Relaxed structures from a DFT study of the etch step (*O)3Si(OH) + HF(g) + HF(g) → (*O)3SiF + HF(g) + H2O(g) (HF replacing OH, with a second HF as the proton's relay) on amorphous SiO2 with 1.4 free OH per nm²

They can include metastable forms, forms that only their symmetry keeps from distorting, and reference structures, such as a clean host or a free molecule. Many lattices were held, and may come from another functional. Learned potentials proposed many of the starting structures, and made any amorphous part.

A slab (2 F, 10 H, 58 O and 29 Si atoms), relaxed in r2SCAN+rVV10 with the first 34 atoms held:
99
Lattice="12.0481 0 0 -0.1842 12.0409 0 0 0 27.5" pbc="T T F"
H 6.495 8.504 6
H 1.397 2.37 6.221
H 5.891 4.253 6.189
H 11.44 11.547 6.235
O 0.269 11.591 6.618
O 0.771 2.226 6.933
O 8.161 3.645 7.092
H 10.633 4.226 7.212
Si 6.606 3.958 7.436
Si 6.571 8.685 7.449
Si 0.771 0.764 7.654
O 7.192 10.182 7.743
H 2.94 4.14 7.884
Si 9.444 3.98 8.027
O 5.941 2.668 8.148
O 7.549 7.546 8.092
O 5.076 8.57 8.086
O 2.237 0.405 8.21
O 6.488 5.182 8.481
O 9.145 0.083 8.704
O 11.695 0.874 8.784
O 9.067 5.368 8.81
O 3.884 10.753 8.875
O 9.703 2.679 8.951
Si 7.654 6.183 8.968
Si 7.948 10.878 9
Si 3.326 0.06 9.347
Si 10.2 1.178 9.301
Si 4.285 9.267 9.312
O 8.806 9.659 9.647
O 2.968 8.441 9.835
O 6.863 11.426 10.101
O 5.329 9.28 10.562
O 2.308 11.819 10.685
Si 3.077 4.283 9.359
O 3.177 5.879 9.505
O 4.48 1.13 9.639
Si 5.384 2.449 9.63
O 4.437 3.683 10.037
O 1.843 3.64 10.203
O 6.724 2.344 10.531
O 7.36 6.397 10.554
Si 2.877 7.022 10.579
O 10.385 1.07 10.878
O 1.408 6.745 11.197
Si 9.101 9.482 11.262
O 9.142 3.21 11.595
O 10.539 10.102 11.622
O 11.812 3.195 11.72
Si 1.379 3.335 11.738
O 4.091 7.115 11.666
Si 7.044 11.569 11.707
Si 7.719 2.48 11.77
O 8.985 7.957 11.781
Si 10.491 2.31 11.926
Si 5.012 8.43 11.949
Si 7.718 6.961 12.031
Si 1.977 0.294 12.144
O 7.943 10.294 12.081
O 8.156 0.875 12.17
O 2.055 1.933 12.231
O 0.252 11.917 12.411
O 6.422 7.879 12.553
O 5.726 11.879 12.591
O 1.748 4.636 12.674
Si 1.156 6.175 12.705
Si 11.248 10.784 12.924
O 6.913 3.07 12.993
O 4.262 9.375 13.01
O 7.928 5.894 13.208
O 11.678 6.14 13.243
O 2.744 11.622 13.246
O 10.364 1.643 13.356
O 1.866 7.355 13.598
O 0.131 9.624 13.574
Si 9.133 0.599 13.928
O 10.03 11.347 13.882
Si 3.522 10.422 14.015
H 6.515 7.487 14.185
Si 6.151 0.067 14.255
Si 1.105 8.596 14.372
O 7.553 11.693 14.38
Si 7.236 2.747 14.564
O 6.03 1.613 14.832
O 8.586 1.898 14.846
Si 11.279 6.379 14.834
O 4.758 11.154 14.847
Si 8.089 5.778 14.931
O 9.671 6.296 14.91
O 2.393 9.542 14.851
O 6.809 7.036 15.018
O 7.461 4.238 15.154
O 0.01 7.772 15.297
H 11.502 4.391 15.843
O 11.957 5.232 15.761
H 6.642 7.53 15.865
F 8.09 5.961 16.63
H 7.398 7.107 17.408
F 6.805 7.86 17.424

A slab (2 F, 10 H, 58 O and 29 Si atoms), relaxed in r2SCAN+rVV10 with the first 34 atoms held:
99
Lattice="12.0481 0 0 -0.1842 12.0409 0 0 0 27.5" pbc="T T F"
H 6.495 8.504 6
H 1.397 2.37 6.221
H 5.891 4.253 6.189
H 11.44 11.547 6.235
O 0.269 11.591 6.618
O 0.771 2.226 6.933
O 8.161 3.645 7.092
H 10.633 4.226 7.212
Si 6.606 3.958 7.436
Si 6.571 8.685 7.449
Si 0.771 0.764 7.654
O 7.192 10.182 7.743
H 2.94 4.14 7.884
Si 9.444 3.98 8.027
O 5.941 2.668 8.148
O 7.549 7.546 8.092
O 5.076 8.57 8.086
O 2.237 0.405 8.21
O 6.488 5.182 8.481
O 9.145 0.083 8.704
O 11.695 0.874 8.784
O 9.067 5.368 8.81
O 3.884 10.753 8.875
O 9.703 2.679 8.951
Si 7.654 6.183 8.968
Si 7.948 10.878 9
Si 3.326 0.06 9.347
Si 10.2 1.178 9.301
Si 4.285 9.267 9.312
O 8.806 9.659 9.647
O 2.968 8.441 9.835
O 6.863 11.426 10.101
O 5.329 9.28 10.562
O 2.308 11.819 10.685
Si 3.078 4.284 9.359
O 3.179 5.88 9.505
O 4.481 1.13 9.64
Si 5.384 2.449 9.63
O 4.437 3.683 10.036
O 1.842 3.642 10.201
O 6.724 2.344 10.53
O 7.359 6.398 10.555
Si 2.879 7.022 10.579
O 10.386 1.07 10.878
O 1.41 6.745 11.197
Si 9.1 9.481 11.262
O 9.143 3.21 11.592
O 10.538 10.102 11.619
O 11.812 3.197 11.72
Si 1.379 3.336 11.737
O 4.093 7.115 11.666
Si 7.044 11.569 11.706
Si 7.721 2.48 11.768
O 8.982 7.957 11.782
Si 10.492 2.311 11.925
Si 7.715 6.962 12.033
Si 5.012 8.431 11.95
Si 1.975 0.295 12.142
O 7.943 10.294 12.081
O 8.156 0.875 12.169
O 2.054 1.934 12.228
O 0.25 11.918 12.41
O 6.42 7.879 12.558
O 5.724 11.881 12.588
O 1.751 4.635 12.673
Si 1.159 6.175 12.705
Si 11.247 10.784 12.922
O 6.915 3.069 12.991
O 4.26 9.377 13.009
O 7.926 5.896 13.21
O 11.683 6.137 13.244
O 2.742 11.625 13.245
O 10.362 1.645 13.356
O 1.868 7.357 13.597
O 0.13 9.623 13.57
Si 9.131 0.599 13.926
O 10.028 11.347 13.879
Si 3.519 10.423 14.013
H 6.502 7.475 14.206
Si 6.149 0.067 14.251
Si 1.105 8.597 14.37
O 7.55 11.693 14.378
Si 7.235 2.745 14.563
O 6.027 1.613 14.829
O 8.585 1.895 14.847
Si 11.283 6.378 14.834
O 2.389 9.545 14.848
O 4.755 11.156 14.845
Si 8.095 5.772 14.931
O 9.675 6.294 14.904
O 6.811 7.024 15.032
O 7.46 4.235 15.154
O 0.012 7.773 15.295
H 11.508 4.392 15.849
O 11.96 5.235 15.766
H 6.595 7.47 15.895
F 8.111 5.946 16.632
H 7.323 6.994 17.438
F 6.684 7.71 17.478

A slab (2 F, 10 H, 58 O and 29 Si atoms), relaxed in r2SCAN+rVV10 with the first 34 atoms held:
99
Lattice="12.0481 0 0 -0.1842 12.0409 0 0 0 27.5" pbc="T T F"
H 6.495 8.504 6
H 1.397 2.37 6.221
H 5.891 4.253 6.189
H 11.44 11.547 6.235
O 0.269 11.591 6.618
O 0.771 2.226 6.933
O 8.161 3.645 7.092
H 10.633 4.226 7.212
Si 6.606 3.958 7.436
Si 6.571 8.685 7.449
Si 0.771 0.764 7.654
O 7.192 10.182 7.743
H 2.94 4.14 7.884
Si 9.444 3.98 8.027
O 5.941 2.668 8.148
O 7.549 7.546 8.092
O 5.076 8.57 8.086
O 2.237 0.405 8.21
O 6.488 5.182 8.481
O 9.145 0.083 8.704
O 11.695 0.874 8.784
O 9.067 5.368 8.81
O 3.884 10.753 8.875
O 9.703 2.679 8.951
Si 7.654 6.183 8.968
Si 7.948 10.878 9
Si 3.326 0.06 9.347
Si 10.2 1.178 9.301
Si 4.285 9.267 9.312
O 8.806 9.659 9.647
O 2.968 8.441 9.835
O 6.863 11.426 10.101
O 5.329 9.28 10.562
O 2.308 11.819 10.685
Si 2.979 4.293 9.355
O 3.066 5.885 9.524
Si 5.342 2.506 9.634
O 4.483 1.144 9.651
O 4.338 3.702 10.014
O 1.746 3.635 10.201
O 6.596 2.645 10.645
O 7.386 6.404 10.552
Si 2.859 7.042 10.605
O 10.464 1.077 10.87
O 1.402 6.799 11.277
Si 9.113 9.532 11.276
O 9.174 3.248 11.54
O 4.098 7.113 11.668
O 10.529 10.171 11.721
Si 7.068 11.623 11.683
Si 7.738 2.518 11.757
Si 1.374 3.319 11.763
O 9.017 7.999 11.778
O 8.118 0.939 11.864
Si 10.46 2.298 11.923
O 11.813 3.162 11.881
Si 7.733 7.023 12.006
Si 5.042 8.425 11.958
O 7.956 10.34 12.085
Si 2.033 0.29 12.167
O 2.098 1.933 12.228
O 6.451 7.879 12.525
O 0.313 11.914 12.498
O 5.787 11.926 12.636
O 1.797 4.628 12.67
Si 1.203 6.163 12.762
O 4.282 9.407 12.974
Si 11.335 10.761 13.011
O 8.078 5.904 13.131
O 7.215 2.989 13.184
H 4.922 4.853 13.183
O 10.217 1.602 13.341
O 2.821 11.643 13.267
O 11.739 6.097 13.35
O 0.213 9.549 13.561
O 1.94 7.299 13.689
Si 3.603 10.428 14.028
O 5.206 5.062 14.079
O 10.248 11.333 14.136
Si 9.32 0.525 14.221
Si 6.25 0.074 14.275
H 4.645 5.803 14.344
O 7.686 11.713 14.312
Si 1.196 8.575 14.419
Si 7.508 2.649 14.746
Si 8.287 5.647 14.719
O 2.457 9.559 14.868
O 4.852 11.162 14.861
O 6.237 1.575 14.974
Si 11.414 6.338 14.951
O 9.8 6.118 15.11
O 8.801 1.75 15.234
O 7.862 4.168 15.283
F 4.901 7.628 15.274
H 5.793 7.358 15.364
O 0.081 7.775 15.363
F 7.362 6.676 15.519
O 0.116 5.247 15.884
H 11.75 4.388 16.001

A slab (2 F, 10 H, 58 O and 29 Si atoms), relaxed in r2SCAN+rVV10 with the first 34 atoms held:
99
Lattice="12.0481 0 0 -0.1842 12.0409 0 0 0 27.5" pbc="T T F"
H 6.495 8.504 6
H 1.397 2.37 6.221
H 5.891 4.253 6.189
H 11.44 11.547 6.235
O 0.269 11.591 6.618
O 0.771 2.226 6.933
O 8.161 3.645 7.092
H 10.633 4.226 7.212
Si 6.606 3.958 7.436
Si 6.571 8.685 7.449
Si 0.771 0.764 7.654
O 7.192 10.182 7.743
H 2.94 4.14 7.884
Si 9.444 3.98 8.027
O 5.941 2.668 8.148
O 7.549 7.546 8.092
O 5.076 8.57 8.086
O 2.237 0.405 8.21
O 6.488 5.182 8.481
O 9.145 0.083 8.704
O 11.695 0.874 8.784
O 9.067 5.368 8.81
O 3.884 10.753 8.875
O 9.703 2.679 8.951
Si 7.654 6.183 8.968
Si 7.948 10.878 9
Si 3.326 0.06 9.347
Si 10.2 1.178 9.301
Si 4.285 9.267 9.312
O 8.806 9.659 9.647
O 2.968 8.441 9.835
O 6.863 11.426 10.101
O 5.329 9.28 10.562
O 2.308 11.819 10.685
Si 2.977 4.296 9.353
O 3.067 5.889 9.518
Si 5.339 2.508 9.634
O 4.485 1.142 9.652
O 4.332 3.7 10.007
O 1.742 3.644 10.202
O 6.592 2.653 10.645
O 7.391 6.405 10.553
Si 2.862 7.04 10.604
O 10.467 1.081 10.87
O 1.405 6.796 11.276
Si 9.109 9.531 11.279
O 9.169 3.254 11.54
O 4.097 7.118 11.666
O 10.524 10.171 11.73
Si 7.071 11.627 11.682
O 8.12 0.943 11.845
Si 7.735 2.52 11.753
Si 1.372 3.326 11.762
O 9.013 7.998 11.789
Si 10.458 2.306 11.918
O 11.81 3.17 11.879
Si 7.731 7.018 12.011
Si 5.041 8.423 11.955
O 7.951 10.339 12.086
Si 2.033 0.296 12.164
O 2.093 1.937 12.227
O 6.447 7.872 12.529
O 0.316 11.913 12.498
O 5.793 11.931 12.643
O 1.79 4.628 12.678
Si 1.211 6.167 12.764
O 4.29 9.407 12.98
Si 11.338 10.763 13.014
O 8.055 5.895 13.144
O 7.216 2.974 13.189
O 10.217 1.611 13.337
O 2.828 11.654 13.264
O 11.745 6.105 13.354
O 0.215 9.552 13.566
O 1.944 7.309 13.685
Si 3.606 10.437 14.021
O 10.265 11.343 14.147
Si 9.338 0.534 14.229
Si 6.266 0.075 14.279
O 7.704 11.738 14.297
Si 1.204 8.581 14.42
Si 8.28 5.68 14.749
Si 7.527 2.644 14.75
O 2.464 9.569 14.867
O 4.863 11.157 14.862
O 6.252 1.574 14.991
Si 11.426 6.345 14.954
O 9.808 6.139 15.112
O 8.824 1.764 15.248
O 7.818 4.183 15.271
H 5.818 7.24 15.422
O 0.095 7.779 15.373
F 5.098 7.885 15.45
O 7.302 6.696 15.586
H 7.666 7.566 15.826
O 0.115 5.248 15.891
H 6.195 9.072 15.876
H 11.756 4.382 15.977
F 7.079 9.355 16.066

A slab (2 F, 10 H, 58 O and 29 Si atoms), relaxed in r2SCAN+rVV10 with the first 34 atoms held:
99
Lattice="12.0481 0 0 -0.1842 12.0409 0 0 0 27.5" pbc="T T F"
H 6.495 8.504 6
H 1.397 2.37 6.221
H 5.891 4.253 6.189
H 11.44 11.547 6.235
O 0.269 11.591 6.618
O 0.771 2.226 6.933
O 8.161 3.645 7.092
H 10.633 4.226 7.212
Si 6.606 3.958 7.436
Si 6.571 8.685 7.449
Si 0.771 0.764 7.654
O 7.192 10.182 7.743
H 2.94 4.14 7.884
Si 9.444 3.98 8.027
O 5.941 2.668 8.148
O 7.549 7.546 8.092
O 5.076 8.57 8.086
O 2.237 0.405 8.21
O 6.488 5.182 8.481
O 9.145 0.083 8.704
O 11.695 0.874 8.784
O 9.067 5.368 8.81
O 3.884 10.753 8.875
O 9.703 2.679 8.951
Si 7.654 6.183 8.968
Si 7.948 10.878 9
Si 3.326 0.06 9.347
Si 10.2 1.178 9.301
Si 4.285 9.267 9.312
O 8.806 9.659 9.647
O 2.968 8.441 9.835
O 6.863 11.426 10.101
O 5.329 9.28 10.562
O 2.308 11.819 10.685
Si 2.976 4.292 9.356
O 3.059 5.886 9.526
Si 5.342 2.508 9.636
O 4.487 1.142 9.653
O 4.336 3.701 10.006
O 1.745 3.632 10.203
O 6.596 2.653 10.65
O 7.381 6.411 10.55
Si 2.86 7.041 10.609
O 10.466 1.077 10.869
O 1.411 6.801 11.297
Si 9.116 9.533 11.276
O 9.179 3.248 11.547
O 4.103 7.121 11.664
O 10.532 10.166 11.725
Si 7.073 11.626 11.682
Si 7.741 2.52 11.759
Si 1.382 3.32 11.768
O 9.014 7.998 11.784
O 8.118 0.941 11.853
Si 10.467 2.295 11.926
O 11.821 3.157 11.886
Si 7.73 7.024 12.002
Si 5.044 8.426 11.955
O 7.957 10.339 12.085
Si 2.035 0.294 12.164
O 2.107 1.932 12.229
O 6.453 7.883 12.537
O 0.316 11.917 12.497
O 5.796 11.925 12.646
O 1.819 4.623 12.671
Si 1.234 6.156 12.785
O 4.313 9.389 13.016
Si 11.348 10.756 13.01
O 8.032 5.904 13.139
O 7.229 2.977 13.198
O 10.217 1.581 13.333
O 2.832 11.641 13.257
O 11.782 6.071 13.393
O 0.242 9.551 13.544
O 1.966 7.304 13.703
Si 3.61 10.439 14.03
O 10.265 11.315 14.147
Si 9.344 0.511 14.235
Si 6.268 0.077 14.281
O 7.702 11.705 14.318
Si 1.207 8.576 14.422
Si 8.286 5.665 14.73
Si 7.553 2.635 14.756
O 2.475 9.562 14.876
O 4.864 11.166 14.867
O 6.267 1.574 14.99
Si 11.415 6.336 14.977
O 9.78 6.211 15.078
O 8.831 1.733 15.251
O 7.875 4.167 15.276
H 7.12 7.508 15.34
O 0.087 7.792 15.361
O 7.255 6.599 15.627
O 0.004 5.19 15.905
H 11.496 4.878 16.638
H 7.699 6.439 17.132
F 10.123 4.681 17.83
H 9.381 5.267 17.91
F 8.113 6.244 17.983

A slab (2 F, 10 H, 58 O and 29 Si atoms), relaxed in r2SCAN+rVV10 with the first 34 atoms held:
99
Lattice="12.0481 0 0 -0.1842 12.0409 0 0 0 27.5" pbc="T T F"
H 6.495 8.504 6
H 1.397 2.37 6.221
H 5.891 4.253 6.189
H 11.44 11.547 6.235
O 0.269 11.591 6.618
O 0.771 2.226 6.933
O 8.161 3.645 7.092
H 10.633 4.226 7.212
Si 6.606 3.958 7.436
Si 6.571 8.685 7.449
Si 0.771 0.764 7.654
O 7.192 10.182 7.743
H 2.94 4.14 7.884
Si 9.444 3.98 8.027
O 5.941 2.668 8.148
O 7.549 7.546 8.092
O 5.076 8.57 8.086
O 2.237 0.405 8.21
O 6.488 5.182 8.481
O 9.145 0.083 8.704
O 11.695 0.874 8.784
O 9.067 5.368 8.81
O 3.884 10.753 8.875
O 9.703 2.679 8.951
Si 7.654 6.183 8.968
Si 7.948 10.878 9
Si 3.326 0.06 9.347
Si 10.2 1.178 9.301
Si 4.285 9.267 9.312
O 8.806 9.659 9.647
O 2.968 8.441 9.835
O 6.863 11.426 10.101
O 5.329 9.28 10.562
O 2.308 11.819 10.685
Si 2.973 4.296 9.352
O 3.06 5.889 9.519
Si 5.338 2.511 9.636
O 4.484 1.144 9.653
O 4.328 3.702 10.004
O 1.738 3.644 10.202
O 7.389 6.405 10.553
Si 2.86 7.041 10.604
O 6.583 2.674 10.655
O 10.478 1.086 10.868
O 1.405 6.803 11.284
Si 9.107 9.532 11.28
O 9.171 3.261 11.534
Si 7.738 2.52 11.75
O 4.097 7.118 11.665
O 10.518 10.173 11.739
Si 7.071 11.631 11.687
O 8.124 0.947 11.806
Si 1.371 3.327 11.763
O 9.015 7.996 11.788
Si 10.458 2.312 11.913
O 11.811 3.178 11.882
Si 7.736 7.015 12.008
Si 5.046 8.421 11.952
O 7.941 10.33 12.081
Si 2.029 0.297 12.16
O 2.094 1.938 12.226
O 6.445 7.856 12.535
O 0.313 11.919 12.489
O 1.795 4.63 12.678
O 5.807 11.934 12.664
Si 1.214 6.167 12.769
O 4.309 9.383 13.01
Si 11.344 10.765 13.016
O 8.059 5.884 13.137
O 7.241 2.959 13.2
O 10.215 1.617 13.331
O 2.82 11.64 13.252
O 11.75 6.107 13.363
O 0.233 9.555 13.551
O 1.952 7.304 13.695
Si 3.613 10.444 14.019
Si 9.363 0.539 14.241
O 10.295 11.354 14.162
Si 6.287 0.065 14.315
O 7.736 11.752 14.253
Si 1.209 8.585 14.417
Si 8.301 5.666 14.736
Si 7.548 2.628 14.762
O 2.477 9.561 14.869
O 4.85 11.17 14.855
O 6.274 1.571 15.01
Si 11.43 6.355 14.962
O 9.813 6.132 15.114
O 8.851 1.762 15.266
O 7.823 4.181 15.276
O 0.099 7.79 15.371
H 6.432 6.669 15.536
O 7.389 6.761 15.572
O 0.122 5.265 15.905
H 7.913 8.201 15.867
H 11.754 4.408 16.022
F 8.293 9.078 16.004
H 7.412 10.335 16.5
F 6.897 11.087 16.752

A slab (2 F, 10 H, 58 O and 29 Si atoms), relaxed in r2SCAN+rVV10 with the first 34 atoms held:
99
Lattice="12.0481 0 0 -0.1842 12.0409 0 0 0 27.5" pbc="T T F"
H 6.495 8.504 6
H 1.397 2.37 6.221
H 5.891 4.253 6.189
H 11.44 11.547 6.235
O 0.269 11.591 6.618
O 0.771 2.226 6.933
O 8.161 3.645 7.092
H 10.633 4.226 7.212
Si 6.606 3.958 7.436
Si 6.571 8.685 7.449
Si 0.771 0.764 7.654
O 7.192 10.182 7.743
H 2.94 4.14 7.884
Si 9.444 3.98 8.027
O 5.941 2.668 8.148
O 7.549 7.546 8.092
O 5.076 8.57 8.086
O 2.237 0.405 8.21
O 6.488 5.182 8.481
O 9.145 0.083 8.704
O 11.695 0.874 8.784
O 9.067 5.368 8.81
O 3.884 10.753 8.875
O 9.703 2.679 8.951
Si 7.654 6.183 8.968
Si 7.948 10.878 9
Si 3.326 0.06 9.347
Si 10.2 1.178 9.301
Si 4.285 9.267 9.312
O 8.806 9.659 9.647
O 2.968 8.441 9.835
O 6.863 11.426 10.101
O 5.329 9.28 10.562
O 2.308 11.819 10.685
Si 2.978 4.293 9.355
O 3.062 5.887 9.523
Si 5.341 2.507 9.634
O 4.486 1.142 9.652
O 4.336 3.701 10.007
O 1.746 3.635 10.202
O 6.597 2.649 10.643
O 7.392 6.403 10.554
Si 2.858 7.041 10.607
O 10.465 1.078 10.87
O 1.407 6.801 11.289
Si 9.112 9.53 11.279
O 9.177 3.249 11.543
O 4.096 7.121 11.667
O 10.528 10.167 11.727
Si 7.072 11.624 11.682
Si 7.741 2.519 11.752
Si 1.38 3.323 11.767
O 9.014 7.996 11.788
O 8.117 0.94 11.855
Si 10.466 2.3 11.923
O 11.819 3.161 11.882
Si 7.733 7.018 12.011
Si 5.045 8.423 11.954
O 7.954 10.338 12.086
Si 2.031 0.296 12.162
O 2.105 1.934 12.228
O 6.446 7.868 12.529
O 0.311 11.922 12.494
O 5.793 11.923 12.642
O 1.813 4.627 12.671
Si 1.224 6.16 12.776
O 4.313 9.387 13.014
Si 11.342 10.763 13.01
O 8.039 5.895 13.15
O 7.22 2.981 13.185
O 10.215 1.593 13.334
O 2.826 11.639 13.255
O 11.767 6.087 13.373
O 0.241 9.562 13.546
O 1.958 7.307 13.697
Si 3.609 10.439 14.026
O 10.261 11.328 14.144
Si 9.338 0.522 14.23
Si 6.262 0.077 14.277
O 7.698 11.719 14.317
Si 1.203 8.582 14.418
Si 7.534 2.641 14.743
Si 8.311 5.67 14.742
O 2.476 9.56 14.875
O 4.857 11.171 14.865
O 6.251 1.579 14.981
Si 11.44 6.336 14.969
O 9.814 6.157 15.099
O 8.82 1.753 15.242
O 7.818 4.18 15.271
O 0.084 7.8 15.36
O 7.422 6.747 15.628
H 6.473 6.612 15.7
O 0.126 5.15 15.785
H 0 5.193 16.739
H 8.144 7.425 16.826
F 8.641 7.79 17.57
F 10.867 6.606 17.823
H 10.036 7.063 17.765
